Relaxed crystal structures

InSb2Se4Br (C2/m), relaxed in r2SCAN+rVV10:
{"group": "C2/m", "cell": {"a": 20.922, "b": 4.004, "c": 12.058, "beta": 118.6}, "sites": [["In", "4i", 0.1636, 0, 0.4396], ["Sb", "4i", 0.2036, 0, 0.0931], ["Sb", "4i", 0.4521, 0, 0.2223], ["Se", "4i", 0.038, 0, 0.2166], ["Se", "4i", 0.1799, 0, 0.8594], ["Se", "4i", 0.2878, 0, 0.6556], ["Se", "4i", 0.4017, 0, 0.9771], ["Br", "4i", 0.395, 0, 0.4669]]}

CdSb2S3I2 (C2/m), relaxed in r2SCAN+rVV10:
{"group": "C2/m", "cell": {"a": 21.869, "b": 3.978, "c": 12.971, "beta": 122.94}, "sites": [["Cd", "4i", 0.1456, 0, 0.4367], ["Sb", "4i", 0.2097, 0, 0.0832], ["Sb", "4i", 0.4489, 0, 0.2128], ["S", "4i", 0.0247, 0, 0.2143], ["S", "4i", 0.183, 0, 0.8733], ["I", "4i", 0.2971, 0, 0.6652], ["S", "4i", 0.3887, 0, 0.9867], ["I", "4i", 0.3971, 0, 0.4518]]}

InSb2S4I (C2/m), relaxed in r2SCAN+rVV10:
{"group": "C2/m", "cell": {"a": 20.815, "b": 3.9, "c": 12.102, "beta": 121.54}, "sites": [["In", "4i", 0.1644, 0, 0.427], ["Sb", "4i", 0.2108, 0, 0.0987], ["Sb", "4i", 0.454, 0, 0.2095], ["S", "4i", 0.034, 0, 0.2044], ["S", "4i", 0.1789, 0, 0.8712], ["S", "4i", 0.2886, 0, 0.6501], ["S", "4i", 0.3914, 0, 0.9692], ["I", "4i", 0.3961, 0, 0.4604]]}

ScSb2S4I (C2/m), no spin, relaxed in r2SCAN+rVV10:
{"group": "C2/m", "cell": {"a": 20.767, "b": 3.867, "c": 12.088, "beta": 121.37}, "sites": [["Sc", "4i", 0.1658, 0, 0.4341], ["Sb", "4i", 0.2106, 0, 0.0994], ["Sb", "4i", 0.4555, 0, 0.2074], ["S", "4i", 0.0369, 0, 0.2082], ["S", "4i", 0.1789, 0, 0.8727], ["S", "4i", 0.2919, 0, 0.6444], ["S", "4i", 0.392, 0, 0.9674], ["I", "4i", 0.3941, 0, 0.4579]]}

HfSb2S5 (C2/m), relaxed in r2SCAN+rVV10:
{"group": "C2/m", "cell": {"a": 19.989, "b": 3.757, "c": 11.571, "beta": 119.35}, "sites": [["Hf", "4i", 0.16, 0, 0.4618], ["Sb", "4i", 0.2025, 0, 0.0965], ["Sb", "4i", 0.4558, 0, 0.2289], ["S", "4i", 0.0412, 0, 0.2227], ["S", "4i", 0.1794, 0, 0.8663], ["S", "4i", 0.2951, 0, 0.6468], ["S", "4i", 0.4028, 0, 0.9818], ["S", "4i", 0.3908, 0, 0.465]]}

HfSb2SeS4 (C2/m), no spin, relaxed in r2SCAN+rVV10:
{"group": "C2/m", "cell": {"a": 20.247, "b": 3.786, "c": 11.774, "beta": 120.81}, "sites": [["Hf", "4i", 0.1604, 0, 0.4544], ["Sb", "4i", 0.2052, 0, 0.0975], ["Sb", "4i", 0.4575, 0, 0.2259], ["S", "4i", 0.0403, 0, 0.2161], ["S", "4i", 0.1776, 0, 0.8678], ["S", "4i", 0.2956, 0, 0.6457], ["S", "4i", 0.3991, 0, 0.9772], ["Se", "4i", 0.3944, 0, 0.4645]]}

CaSb2S3I2 (C2/m), relaxed in r2SCAN+rVV10:
{"group": "C2/m", "cell": {"a": 22.791, "b": 4.019, "c": 13.372, "beta": 124.34}, "sites": [["Ca", "4i", 0.1462, 0, 0.44], ["Sb", "4i", 0.2125, 0, 0.0814], ["Sb", "4i", 0.4432, 0, 0.211], ["S", "4i", 0.0151, 0, 0.2143], ["S", "4i", 0.1844, 0, 0.8758], ["I", "4i", 0.3027, 0, 0.6721], ["S", "4i", 0.3822, 0, 0.9881], ["I", "4i", 0.3965, 0, 0.4443]]}

SnSb2SeS4 (C2/m), no spin, relaxed in r2SCAN+rVV10:
{"group": "C2/m", "cell": {"a": 20.232, "b": 3.819, "c": 11.757, "beta": 120.57}, "sites": [["Sn", "4i", 0.1582, 0, 0.4494], ["Sb", "4i", 0.2053, 0, 0.0965], ["Sb", "4i", 0.4564, 0, 0.2263], ["S", "4i", 0.0379, 0, 0.2114], ["S", "4i", 0.1783, 0, 0.8662], ["S", "4i", 0.2934, 0, 0.6487], ["S", "4i", 0.3988, 0, 0.9782], ["Se", "4i", 0.3958, 0, 0.4667]]}
